Relaxed structures from a DFT study of the Σ85 (920)[001] symmetric tilt grain boundary in fcc Rh

They can include metastable forms and reference structures, such as a clean host or a free molecule. Learned potentials proposed many of the starting structures, and made any amorphous part.

One form of the boundary (Rh138), relaxed in r2SCAN:
138
Lattice="3.8006 0 0 -1.9003 17.52 0 0 0 29.1297" pbc="T T T"
Rh 1.9 3.724 0.29
Rh 0 11.586 0.424
Rh 0 1.889 0.668
Rh 1.9 9.725 0.854
Rh 1.9 0.032 1.064
Rh 0 7.853 1.274
Rh 1.9 15.691 1.463
Rh 1.9 5.994 1.701
Rh 0 13.853 1.842
Rh 0 4.147 2.154
Rh 1.9 12.002 2.28
Rh 1.9 2.298 2.549
Rh 0 10.137 2.68
Rh 0 0.454 2.904
Rh 1.9 8.255 3.107
Rh 0 16.12 3.321
Rh 0 6.404 3.581
Rh 1.9 14.258 3.721
Rh 1.9 4.56 4.013
Rh 0 12.41 4.121
Rh 0 2.714 4.42
Rh 1.9 10.565 4.521
Rh 1.9 0.88 4.796
Rh 0 8.714 4.918
Rh 1.9 16.567 5.15
Rh 1.9 6.799 5.4
Rh 0 14.648 5.544
Rh 0 4.934 5.962
Rh 1.9 12.792 6.03
Rh 1.9 3.171 6.329
Rh 0 11.036 6.379
Rh 0 1.243 6.64
Rh 1.9 9.079 6.706
Rh 0 16.858 7.029
Rh 0 7.224 7.108
Rh 1.9 15.049 7.203
Rh 1.9 5.454 8.006
Rh 0 9.48 8.347
Rh 0 13.249 8.265
Rh 1.9 1.585 8.355
Rh 0 3.449 8.371
Rh 1.9 11.309 8.356
Rh 0 7.059 9.53
Rh 1.9 14.956 9.489
Rh 0 16.809 9.654
Rh 0 1.202 10.048
Rh 1.9 8.994 9.961
Rh 0 10.985 10.328
Rh 1.9 3.159 10.364
Rh 1.9 12.734 10.695
Rh 0 4.888 10.821
Rh 0 14.592 11.146
Rh 1.9 6.748 11.283
Rh 1.9 16.508 11.53
Rh 0 8.639 11.748
Rh 1.9 0.822 11.896
Rh 1.9 10.495 12.165
Rh 0 2.647 12.276
Rh 0 12.354 12.582
Rh 1.9 4.502 12.686
Rh 1.9 14.204 12.979
Rh 0 6.36 13.122
Rh 0 16.068 13.367
Rh 1.9 8.202 13.587
Rh 0 0.389 13.791
Rh 0 10.071 14.004
Rh 1.9 2.233 14.151
Rh 1.9 11.941 14.407
Rh 0 4.088 14.531
Rh 0 13.796 14.855
Rh 1.9 5.934 14.989
Rh 1.9 15.631 15.233
Rh 0 7.795 15.419
Rh 0 17.488 15.629
Rh 1.9 9.667 15.839
Rh 0 1.829 16.028
Rh 0 11.526 16.266
Rh 1.9 3.667 16.407
Rh 1.9 13.373 16.719
Rh 0 5.518 16.844
Rh 0 15.222 17.114
Rh 1.9 7.383 17.245
Rh 1.9 17.066 17.469
Rh 0 9.265 17.671
Rh 1.9 1.4 17.885
Rh 1.9 11.116 18.146
Rh 0 3.262 18.286
Rh 0 12.96 18.578
Rh 1.9 5.11 18.686
Rh 1.9 14.806 18.985
Rh 0 6.955 19.085
Rh 0 16.64 19.36
Rh 1.9 8.806 19.482
Rh 0 0.953 19.715
Rh 0 10.721 19.965
Rh 1.9 2.872 20.109
Rh 1.9 12.586 20.526
Rh 0 4.728 20.595
Rh 1.9 6.484 20.944
Rh 0 14.349 20.894
Rh 1.9 16.277 21.205
Rh 0 8.441 21.271
Rh 1.9 0.662 21.594
Rh 1.9 10.296 21.673
Rh 0 2.471 21.768
Rh 0 12.066 22.571
Rh 1.9 4.271 22.83
Rh 0 6.211 22.921
Rh 1.9 8.04 22.911
Rh 1.9 14.071 22.936
Rh 0 15.935 22.919
Rh 0 2.564 24.054
Rh 1.9 10.461 24.095
Rh 1.9 0.711 24.219
Rh 0 8.526 24.526
Rh 1.9 16.318 24.613
Rh 1.9 6.535 24.892
Rh 0 14.361 24.928
Rh 0 4.786 25.26
Rh 1.9 12.632 25.386
Rh 1.9 2.928 25.711
Rh 0 10.772 25.848
Rh 0 1.012 26.095
Rh 1.9 8.881 26.312
Rh 0 16.698 26.461
Rh 0 7.025 26.73
Rh 1.9 14.873 26.841
Rh 1.9 5.166 27.146
Rh 0 13.018 27.25
Rh 0 3.316 27.544
Rh 1.9 11.16 27.687
Rh 1.9 1.452 27.931
Rh 0 9.318 28.152
Rh 1.9 17.131 28.356
Rh 1.9 7.449 28.568
Rh 0 15.287 28.716
Rh 0 5.579 28.972
Rh 1.9 13.432 29.096

One form of the boundary (Rh138), relaxed in r2SCAN:
138
Lattice="3.8006 0 0 -1.9003 17.52 0 0 0 29.1296" pbc="T T T"
Rh 0.95 12.427 0.06
Rh 0.95 2.767 0.2
Rh -0.95 10.589 0.439
Rh 2.85 0.907 0.627
Rh 0.95 8.729 0.838
Rh -0.95 16.555 1.048
Rh 2.85 6.871 1.234
Rh 0.95 14.694 1.477
Rh 0.95 5.037 1.612
Rh -0.95 12.848 1.936
Rh 2.85 3.182 2.059
Rh 0.95 10.993 2.316
Rh 0.95 1.312 2.463
Rh -0.95 9.149 2.676
Rh 0.95 16.962 2.879
Rh 0.95 7.308 3.1
Rh -0.95 15.12 3.344
Rh 2.85 5.445 3.487
Rh 0.95 13.262 3.781
Rh 0.95 3.594 3.885
Rh -0.95 11.407 4.191
Rh 2.85 1.736 4.301
Rh 0.95 9.582 4.57
Rh -0.95 17.399 4.719
Rh 2.85 7.749 4.936
Rh 0.95 15.508 5.183
Rh 0.95 5.832 5.321
Rh -0.95 13.648 5.645
Rh 2.85 3.974 5.771
Rh 0.95 2.225 6.139
Rh 0.95 11.92 6.103
Rh -0.95 9.962 6.418
Rh 2.85 0.234 6.505
Rh 0.95 8.05 6.812
Rh -0.95 15.819 6.936
Rh 2.85 6.197 6.977
Rh 0.95 0.72 8.12
Rh 2.85 2.549 8.111
Rh 0.95 10.345 8.112
Rh -0.95 12.209 8.096
Rh 0.95 4.489 8.201
Rh 0.95 14.214 8.46
Rh 2.85 6.289 9.263
Rh 0.95 8.098 9.437
Rh -0.95 15.984 9.359
Rh 2.85 0.318 9.76
Rh -0.95 10.002 9.827
Rh 0.95 2.276 10.087
Rh 0.95 11.931 10.137
Rh 2.85 4.032 10.436
Rh -0.95 13.694 10.505
Rh 0.95 5.888 10.922
Rh 0.95 15.559 11.066
Rh 2.85 7.807 11.316
Rh -0.95 17.474 11.549
Rh 0.95 9.64 11.671
Rh 2.85 1.805 11.946
Rh -0.95 11.473 12.046
Rh 0.95 3.65 12.345
Rh 0.95 13.32 12.453
Rh 2.85 5.497 12.746
Rh -0.95 15.164 12.885
Rh 0.95 7.36 13.146
Rh 0.95 17.014 13.36
Rh -0.95 9.214 13.562
Rh 0.95 1.377 13.786
Rh 0.95 11.057 13.917
Rh 2.85 3.241 14.187
Rh -0.95 12.907 14.313
Rh 0.95 5.093 14.624
Rh 0.95 14.753 14.765
Rh 2.85 6.931 15.004
Rh -0.95 16.613 15.192
Rh 0.95 8.791 15.403
Rh 2.85 0.965 15.613
Rh -0.95 10.649 15.798
Rh 0.95 2.826 16.042
Rh 0.95 12.483 16.176
Rh 2.85 4.672 16.501
Rh -0.95 14.338 16.624
Rh 0.95 6.527 16.88
Rh 0.95 16.208 17.028
Rh 2.85 8.371 17.241
Rh 0.95 0.558 17.444
Rh 0.95 10.212 17.665
Rh 2.85 2.4 17.909
Rh -0.95 12.075 18.052
Rh 0.95 4.258 18.346
Rh 0.95 13.926 18.45
Rh 2.85 6.113 18.755
Rh -0.95 15.784 18.866
Rh 0.95 7.938 19.135
Rh 2.85 0.121 19.284
Rh -0.95 9.771 19.501
Rh 0.95 2.012 19.748
Rh 0.95 11.688 19.885
Rh 2.85 3.872 20.21
Rh -0.95 13.546 20.336
Rh 0.95 5.6 20.668
Rh 0.95 15.295 20.704
Rh 2.85 7.558 20.983
Rh -0.95 17.286 21.07
Rh 0.95 9.47 21.377
Rh 2.85 1.701 21.501
Rh -0.95 11.323 21.542
Rh 2.85 5.311 22.661
Rh 0.95 7.175 22.677
Rh -0.95 14.971 22.675
Rh 0.95 16.8 22.685
Rh 0.95 13.031 22.766
Rh 0.95 3.306 23.025
Rh -0.95 11.231 23.828
Rh 2.85 1.536 23.923
Rh 0.95 9.422 24.002
Rh -0.95 17.202 24.325
Rh 2.85 7.518 24.391
Rh 0.95 5.589 24.702
Rh 0.95 15.244 24.652
Rh -0.95 13.488 25.001
Rh 2.85 3.826 25.07
Rh 0.95 11.632 25.487
Rh 0.95 1.961 25.631
Rh -0.95 9.713 25.881
Rh 2.85 0.046 26.114
Rh 0.95 7.88 26.236
Rh -0.95 15.715 26.511
Rh 2.85 6.047 26.611
Rh 0.95 13.87 26.91
Rh 0.95 4.2 27.018
Rh -0.95 12.023 27.31
Rh 2.85 2.356 27.45
Rh 0.95 10.16 27.711
Rh 0.95 0.506 27.925
Rh 2.85 8.306 28.127
Rh 0.95 16.143 28.351
Rh 0.95 6.463 28.482
Rh -0.95 14.279 28.752
Rh 2.85 4.613 28.877

One form of the boundary (Rh138), relaxed in r2SCAN:
138
Lattice="3.8006 0 0 -1.9003 17.52 0 0 0 29.1654" pbc="T T T"
Rh -0.95 15.465 0.024
Rh 2.85 5.813 0.169
Rh 0.95 13.596 0.458
Rh 0.95 3.952 0.569
Rh -0.95 11.731 0.865
Rh 2.85 2.083 1
Rh 0.95 9.898 1.245
Rh 0.95 0.215 1.43
Rh 2.85 8.066 1.676
Rh 0.95 15.874 1.876
Rh 0.95 6.22 2.052
Rh -0.95 14.016 2.281
Rh 2.85 4.374 2.402
Rh 0.95 12.155 2.724
Rh 0.95 2.512 2.83
Rh -0.95 10.314 3.146
Rh 2.85 0.629 3.252
Rh 0.95 8.48 3.543
Rh -0.95 16.27 3.716
Rh 2.85 6.636 3.928
Rh 0.95 14.431 4.161
Rh 0.95 4.792 4.281
Rh 2.85 2.952 4.634
Rh -0.95 12.627 4.576
Rh 0.95 10.719 4.99
Rh 0.95 1.021 5.052
Rh -0.95 8.852 5.479
Rh 0.95 16.671 5.576
Rh 0.95 7.086 5.819
Rh -0.95 14.863 6.046
Rh 2.85 5.141 6.115
Rh 0.95 3.246 6.499
Rh 0.95 12.959 6.478
Rh 2.85 1.436 6.676
Rh -0.95 11.124 6.658
Rh 0.95 9.275 7.706
Rh 0.95 5.487 7.81
Rh 2.85 7.334 7.813
Rh 0.95 15.248 7.803
Rh -0.95 17.103 7.806
Rh 2.85 1.412 8.935
Rh -0.95 11.047 8.953
Rh 0.95 3.231 9.109
Rh 0.95 12.927 9.124
Rh 2.85 5.128 9.497
Rh -0.95 14.832 9.559
Rh 0.95 7.081 9.796
Rh 0.95 16.646 10.034
Rh -0.95 8.825 10.175
Rh 0.95 0.999 10.555
Rh 0.95 10.692 10.627
Rh 2.85 2.931 10.974
Rh -0.95 12.594 11.022
Rh 0.95 4.77 11.331
Rh 0.95 14.4 11.442
Rh 2.85 6.608 11.692
Rh -0.95 16.243 11.889
Rh 0.95 8.454 12.081
Rh 2.85 0.603 12.354
Rh -0.95 10.293 12.477
Rh 0.95 2.489 12.777
Rh 0.95 12.13 12.889
Rh 2.85 4.347 13.212
Rh -0.95 13.986 13.322
Rh 0.95 6.192 13.566
Rh 0.95 15.846 13.728
Rh 2.85 8.04 13.941
Rh 0.95 0.187 14.174
Rh 0.95 9.875 14.375
Rh 2.85 2.055 14.606
Rh -0.95 11.707 14.752
Rh 0.95 3.924 15.04
Rh 0.95 13.568 15.152
Rh 2.85 5.789 15.447
Rh -0.95 15.436 15.583
Rh 0.95 7.622 15.828
Rh 0.95 17.305 16.013
Rh -0.95 9.454 16.259
Rh 0.95 1.646 16.459
Rh 0.95 11.3 16.635
Rh 2.85 3.504 16.864
Rh -0.95 13.146 16.985
Rh 0.95 5.365 17.307
Rh 0.95 15.008 17.412
Rh 2.85 7.206 17.728
Rh -0.95 16.891 17.834
Rh 0.95 9.04 18.126
Rh 2.85 1.25 18.299
Rh -0.95 10.884 18.511
Rh 0.95 3.089 18.744
Rh 0.95 12.728 18.864
Rh 2.85 4.893 19.158
Rh -0.95 14.568 19.217
Rh 0.95 6.801 19.573
Rh 0.95 16.499 19.635
Rh 2.85 8.668 20.062
Rh 0.95 0.849 20.159
Rh 0.95 10.434 20.402
Rh 2.85 2.657 20.629
Rh -0.95 12.379 20.697
Rh 0.95 4.561 21.061
Rh 0.95 14.274 21.081
Rh 2.85 6.396 21.241
Rh -0.95 16.084 21.259
Rh 0.95 8.245 22.289
Rh 2.85 0.417 22.388
Rh 0.95 2.272 22.385
Rh -0.95 10.186 22.395
Rh 0.95 12.033 22.392
Rh 2.85 6.473 23.536
Rh -0.95 16.108 23.517
Rh 0.95 4.593 23.707
Rh 0.95 14.289 23.692
Rh 2.85 2.688 24.142
Rh -0.95 12.392 24.08
Rh 0.95 10.439 24.379
Rh 0.95 0.874 24.616
Rh 2.85 8.695 24.758
Rh 0.95 16.521 25.138
Rh 0.95 6.828 25.209
Rh 2.85 4.926 25.605
Rh -0.95 14.589 25.556
Rh 0.95 12.75 25.914
Rh 0.95 3.12 26.025
Rh -0.95 10.912 26.275
Rh 2.85 1.277 26.471
Rh 0.95 9.066 26.664
Rh -0.95 16.917 26.937
Rh 2.85 7.227 27.06
Rh 0.95 15.031 27.36
Rh 0.95 5.39 27.472
Rh -0.95 13.173 27.795
Rh 2.85 3.533 27.905
Rh 0.95 11.328 28.149
Rh 0.95 1.674 28.311
Rh -0.95 9.48 28.523
Rh 0.95 17.333 28.757
Rh 0.95 7.645 28.958

One form of the boundary (Rh138), relaxed in r2SCAN:
138
Lattice="3.8006 0 0 -1.9003 17.52 0 0 0 29.1057" pbc="T T T"
Rh 1.9 9.025 0.215
Rh 0 16.84 0.413
Rh 0 7.183 0.612
Rh 1.9 14.97 0.827
Rh 1.9 5.332 0.965
Rh 0 13.096 1.256
Rh 0 3.453 1.364
Rh 1.9 11.254 1.719
Rh 1.9 1.583 1.817
Rh 0 9.427 2.137
Rh 1.9 17.241 2.247
Rh 1.9 7.611 2.477
Rh 0 15.395 2.667
Rh 0 5.768 2.821
Rh 1.9 13.56 3.082
Rh 1.9 3.895 3.159
Rh 0 1.956 3.611
Rh 0 11.663 3.559
Rh 1.9 9.796 4.096
Rh 1.9 0.103 4.166
Rh 0 8.049 4.491
Rh 1.9 15.879 4.548
Rh 1.9 6.203 4.645
Rh 0 4.208 4.931
Rh 0 13.939 4.888
Rh 1.9 2.369 5.304
Rh 1.9 12.085 5.292
Rh 0 10.331 6.071
Rh 0 0.662 6.26
Rh 1.9 4.593 6.549
Rh 1.9 14.338 6.548
Rh 0 6.38 6.561
Rh 1.9 8.339 6.606
Rh 0 16.184 6.572
Rh 1.9 2.2 7.72
Rh 1.9 11.876 7.737
Rh 0 4.108 8.137
Rh 0 13.826 8.174
Rh 1.9 6.155 8.472
Rh 0 8.021 8.606
Rh 1.9 15.814 8.555
Rh 1.9 0.029 8.995
Rh 1.9 9.723 9.085
Rh 0 1.879 9.456
Rh 0 11.583 9.52
Rh 1.9 3.797 9.9
Rh 1.9 13.454 9.978
Rh 0 5.677 10.271
Rh 0 15.294 10.41
Rh 1.9 7.521 10.643
Rh 1.9 17.159 10.843
Rh 0 9.345 10.968
Rh 1.9 1.51 11.276
Rh 1.9 11.187 11.382
Rh 0 3.381 11.717
Rh 0 13.013 11.839
Rh 1.9 5.234 12.124
Rh 1.9 14.874 12.254
Rh 0 7.091 12.49
Rh 0 16.754 12.658
Rh 1.9 8.943 12.876
Rh 0 1.101 13.125
Rh 0 10.755 13.282
Rh 1.9 2.958 13.55
Rh 1.9 12.606 13.68
Rh 0 4.828 13.969
Rh 0 14.474 14.088
Rh 1.9 6.679 14.366
Rh 1.9 16.337 14.509
Rh 0 8.495 14.768
Rh 1.9 0.68 14.966
Rh 1.9 10.337 15.165
Rh 0 2.55 15.38
Rh 0 12.188 15.518
Rh 1.9 4.424 15.809
Rh 1.9 14.067 15.917
Rh 0 6.266 16.271
Rh 0 15.937 16.37
Rh 1.9 8.093 16.69
Rh 0 0.279 16.8
Rh 0 9.909 17.03
Rh 1.9 2.125 17.22
Rh 1.9 11.752 17.374
Rh 0 3.96 17.635
Rh 0 13.625 17.712
Rh 1.9 5.857 18.112
Rh 1.9 15.564 18.164
Rh 0 7.724 18.648
Rh 0 17.417 18.719
Rh 1.9 9.471 19.044
Rh 0 1.641 19.101
Rh 0 11.317 19.198
Rh 1.9 3.581 19.441
Rh 1.9 13.312 19.484
Rh 0 5.435 19.845
Rh 0 15.151 19.857
Rh 1.9 7.189 20.624
Rh 1.9 16.858 20.813
Rh 1.9 1.336 21.125
Rh 0 3.182 21.101
Rh 1.9 11.14 21.114
Rh 0 12.927 21.102
Rh 0 9.181 21.159
Rh 0 5.644 22.29
Rh 0 15.32 22.273
Rh 1.9 3.694 22.727
Rh 1.9 13.412 22.69
Rh 0 11.365 23.024
Rh 0 1.706 23.108
Rh 1.9 9.499 23.159
Rh 0 17.491 23.548
Rh 0 7.797 23.638
Rh 1.9 15.641 24.009
Rh 1.9 5.937 24.073
Rh 0 4.066 24.531
Rh 0 13.723 24.453
Rh 1.9 11.843 24.824
Rh 1.9 2.226 24.963
Rh 0 9.999 25.196
Rh 0 0.361 25.396
Rh 1.9 8.175 25.521
Rh 0 16.01 25.829
Rh 0 6.333 25.935
Rh 1.9 14.139 26.27
Rh 1.9 4.507 26.391
Rh 0 12.286 26.677
Rh 0 2.646 26.807
Rh 1.9 10.429 27.042
Rh 1.9 0.766 27.211
Rh 0 8.577 27.429
Rh 1.9 16.419 27.678
Rh 1.9 6.765 27.835
Rh 0 14.562 28.102
Rh 0 4.914 28.233
Rh 1.9 12.692 28.522
Rh 1.9 3.046 28.64
Rh 0 10.841 28.919
Rh 0 1.183 29.062

One form of the boundary (Rh138), relaxed in r2SCAN:
138
Lattice="3.8006 0 0 -1.9003 17.52 0 0 0 29.1672" pbc="T T T"
Rh -0.95 12.613 0.091
Rh 2.85 2.967 0.237
Rh 0.95 10.767 0.478
Rh 0.95 1.102 0.661
Rh -0.95 8.919 0.85
Rh 0.95 16.753 1.083
Rh 0.95 7.067 1.259
Rh -0.95 14.911 1.507
Rh 2.85 5.226 1.65
Rh 0.95 13.065 1.916
Rh 0.95 3.368 2.09
Rh -0.95 11.18 2.325
Rh 2.85 1.517 2.496
Rh 0.95 9.326 2.73
Rh -0.95 17.18 2.926
Rh 2.85 7.509 3.13
Rh 0.95 15.298 3.381
Rh 0.95 5.621 3.511
Rh -0.95 13.441 3.785
Rh 2.85 3.76 3.916
Rh 0.95 11.617 4.136
Rh 0.95 1.998 4.387
Rh -0.95 9.744 4.587
Rh 2.85 0.107 4.722
Rh 0.95 7.871 5.033
Rh 2.85 5.95 5.173
Rh -0.95 15.68 5.169
Rh 0.95 13.783 5.733
Rh -0.95 12.041 6.143
Rh 2.85 2.575 6.287
Rh 0.95 10.278 6.301
Rh 0.95 0.45 6.479
Rh 0.95 4.579 6.608
Rh 0.95 16.059 6.877
Rh 2.85 6.492 7.438
Rh 0.95 8.232 7.687
Rh -0.95 14.305 7.711
Rh -0.95 10.21 8.046
Rh 2.85 0.697 8.127
Rh 0.95 2.436 8.245
Rh 0.95 12.256 8.179
Rh 2.85 4.202 8.613
Rh 0.95 6.064 9.136
Rh 0.95 15.722 9.314
Rh 2.85 7.98 9.531
Rh 0.95 0.111 9.762
Rh 0.95 9.865 9.854
Rh -0.95 11.765 10.141
Rh 2.85 2.038 10.225
Rh 0.95 3.845 10.561
Rh 0.95 13.529 10.622
Rh 2.85 5.684 10.942
Rh -0.95 15.378 11.081
Rh 0.95 7.583 11.331
Rh 0.95 17.232 11.568
Rh -0.95 9.458 11.734
Rh 0.95 1.585 12.009
Rh 0.95 11.282 12.077
Rh 2.85 3.468 12.427
Rh -0.95 13.121 12.472
Rh 0.95 5.319 12.813
Rh 0.95 14.97 12.943
Rh 2.85 7.17 13.176
Rh -0.95 16.821 13.412
Rh 0.95 9.017 13.591
Rh 2.85 1.169 13.828
Rh -0.95 10.871 13.974
Rh 0.95 3.037 14.237
Rh 0.95 12.716 14.347
Rh 2.85 4.907 14.674
Rh -0.95 14.553 14.82
Rh 0.95 6.753 15.062
Rh 0.95 16.418 15.245
Rh 2.85 8.601 15.434
Rh 0.95 0.767 15.667
Rh 0.95 10.453 15.842
Rh 2.85 2.609 16.091
Rh -0.95 12.294 16.234
Rh 0.95 4.455 16.499
Rh 0.95 14.152 16.673
Rh 2.85 6.34 16.909
Rh -0.95 16.003 17.079
Rh 0.95 8.194 17.314
Rh 2.85 0.34 17.509
Rh -0.95 10.011 17.714
Rh 0.95 2.222 17.965
Rh 0.95 11.899 18.094
Rh 2.85 4.079 18.369
Rh -0.95 13.76 18.5
Rh 0.95 5.903 18.72
Rh 0.95 15.522 18.971
Rh 2.85 7.776 19.171
Rh -0.95 17.413 19.306
Rh 0.95 9.649 19.617
Rh 2.85 1.84 19.752
Rh -0.95 11.57 19.757
Rh 0.95 3.737 20.317
Rh 2.85 5.479 20.726
Rh 0.95 7.242 20.885
Rh -0.95 14.945 20.871
Rh 0.95 17.07 21.063
Rh 0.95 12.941 21.191
Rh 0.95 1.461 21.461
Rh -0.95 11.028 22.021
Rh 2.85 3.215 22.295
Rh 0.95 9.288 22.271
Rh 2.85 7.31 22.629
Rh -0.95 16.823 22.711
Rh 0.95 5.264 22.762
Rh 0.95 15.084 22.829
Rh -0.95 13.318 23.197
Rh 0.95 11.456 23.719
Rh 0.95 1.798 23.898
Rh -0.95 9.54 24.115
Rh 0.95 17.409 24.345
Rh 0.95 7.655 24.437
Rh 2.85 5.755 24.725
Rh -0.95 15.482 24.808
Rh 0.95 13.675 25.145
Rh 0.95 3.991 25.206
Rh -0.95 11.836 25.526
Rh 2.85 2.142 25.664
Rh 0.95 9.937 25.914
Rh 0.95 0.288 26.151
Rh 2.85 8.062 26.318
Rh 0.95 15.935 26.593
Rh 0.95 6.238 26.661
Rh -0.95 14.052 27.01
Rh 2.85 4.399 27.056
Rh 0.95 12.201 27.396
Rh 0.95 2.55 27.527
Rh -0.95 10.35 27.759
Rh 2.85 0.699 27.996
Rh 0.95 8.503 28.175
Rh -0.95 16.351 28.412
Rh 2.85 6.649 28.558
Rh 0.95 14.483 28.821
Rh 0.95 4.804 28.931

The cleaved cell (Rh138, net moment 0.1 μB), relaxed in r2SCAN:
138
Lattice="3.8006 0 0 -1.9003 17.52 0 0 0 42.1297" pbc="T T F"
Rh 1.901 15.049 6.931
Rh 0.001 7.236 7.136
Rh 0.001 16.857 7.295
Rh 1.901 9.042 7.511
Rh 0.001 1.169 7.681
Rh 0.001 10.876 7.898
Rh 1.901 3.055 8.069
Rh 1.901 12.761 8.246
Rh 0.001 4.927 8.434
Rh 0.001 14.57 8.614
Rh 1.901 6.748 8.81
Rh 1.901 16.462 9.071
Rh 0.001 8.65 9.282
Rh 1.901 0.821 9.47
Rh 1.901 10.524 9.681
Rh 0.001 2.657 9.831
Rh 0.001 12.355 10.073
Rh 1.901 4.518 10.249
Rh 1.901 14.2 10.488
Rh 0.001 6.376 10.678
Rh 0.001 16.055 10.907
Rh 1.901 8.221 11.118
Rh 0.001 0.373 11.319
Rh 0.001 10.079 11.527
Rh 1.901 2.235 11.709
Rh 1.901 11.942 11.941
Rh 0.001 4.089 12.106
Rh 0.001 13.776 12.371
Rh 1.901 5.936 12.533
Rh 1.901 15.612 12.755
Rh 0.001 7.796 12.952
Rh 0.001 17.478 13.168
Rh 1.901 9.668 13.376
Rh 0.001 1.824 13.579
Rh 0.001 11.526 13.806
Rh 1.901 3.664 13.96
Rh 1.901 13.368 14.246
Rh 0.001 5.522 14.392
Rh 0.001 15.216 14.641
Rh 1.901 7.389 14.787
Rh 1.901 17.056 15.001
Rh 0.001 9.265 15.209
Rh 1.901 1.393 15.422
Rh 1.901 11.111 15.675
Rh 0.001 3.259 15.829
Rh 0.001 12.959 16.109
Rh 1.901 5.112 16.229
Rh 1.901 14.802 16.515
Rh 0.001 6.955 16.625
Rh 0.001 16.632 16.89
Rh 1.901 8.806 17.019
Rh 0.001 0.946 17.25
Rh 0.001 10.724 17.504
Rh 1.901 2.868 17.652
Rh 0.001 4.723 18.138
Rh 1.901 12.583 18.054
Rh 0.001 14.341 18.426
Rh 1.901 6.482 18.482
Rh 1.901 16.268 18.738
Rh 0.001 8.442 18.81
Rh 1.901 0.649 19.127
Rh 1.901 10.292 19.207
Rh 0.001 2.455 19.304
Rh 0.001 12.059 20.074
Rh 1.901 4.262 20.326
Rh 0.001 6.206 20.465
Rh 1.901 8.038 20.45
Rh 1.901 14.055 20.479
Rh 0.001 15.924 20.458
Rh 0.001 2.562 21.59
Rh 1.901 10.468 21.628
Rh 1.901 0.701 21.755
Rh 0.001 8.533 22.057
Rh 1.901 16.306 22.151
Rh 1.901 6.528 22.423
Rh 0.001 14.352 22.467
Rh 0.001 4.78 22.798
Rh 1.901 12.627 22.939
Rh 1.901 2.919 23.247
Rh 0.001 10.773 23.385
Rh 0.001 1.002 23.631
Rh 1.901 8.882 23.85
Rh 0.001 16.689 24.003
Rh 0.001 7.027 24.262
Rh 1.901 14.868 24.389
Rh 1.901 5.169 24.675
Rh 0.001 13.015 24.796
Rh 0.001 3.309 25.078
Rh 1.901 11.159 25.234
Rh 1.901 1.445 25.469
Rh 0.001 9.327 25.688
Rh 1.901 17.125 25.897
Rh 1.901 7.459 26.099
Rh 0.001 15.28 26.263
Rh 0.001 5.58 26.5
Rh 1.901 13.425 26.65
Rh 1.901 3.721 26.937
Rh 0.001 11.584 27.108
Rh 0.001 1.878 27.331
Rh 1.901 9.731 27.524
Rh 1.901 0.022 27.73
Rh 0.001 7.868 27.936
Rh 1.901 15.681 28.139
Rh 1.901 6.007 28.348
Rh 0.001 13.847 28.526
Rh 0.001 4.144 28.775
Rh 1.901 11.992 28.954
Rh 1.901 2.278 29.19
Rh 0.001 10.123 29.376
Rh 0.001 0.428 29.586
Rh 1.901 8.272 29.784
Rh 0.001 16.105 30.008
Rh 0.001 6.429 30.211
Rh 1.901 14.257 30.404
Rh 1.901 4.565 30.621
Rh 0.001 12.397 30.804
Rh 0.001 2.701 31.028
Rh 1.901 10.556 31.22
Rh 1.901 0.862 31.455
Rh 0.001 8.703 31.65
Rh 1.901 16.533 31.877
Rh 1.901 6.848 32.075
Rh 0.001 14.676 32.283
Rh 0.001 5.012 32.467
Rh 1.901 12.841 32.65
Rh 1.901 3.136 32.863
Rh 0.001 10.965 33.056
Rh 0.001 1.237 33.329
Rh 1.901 9.075 33.521
Rh 0.001 16.933 33.696
Rh 0.001 7.257 33.893
Rh 1.901 15.07 34.055
Rh 1.901 5.366 34.246
Rh 0.001 13.192 34.442
Rh 0.001 3.528 34.637
Rh 1.901 11.362 34.831
Rh 1.901 1.718 35.004
Rh 0.001 9.555 35.199
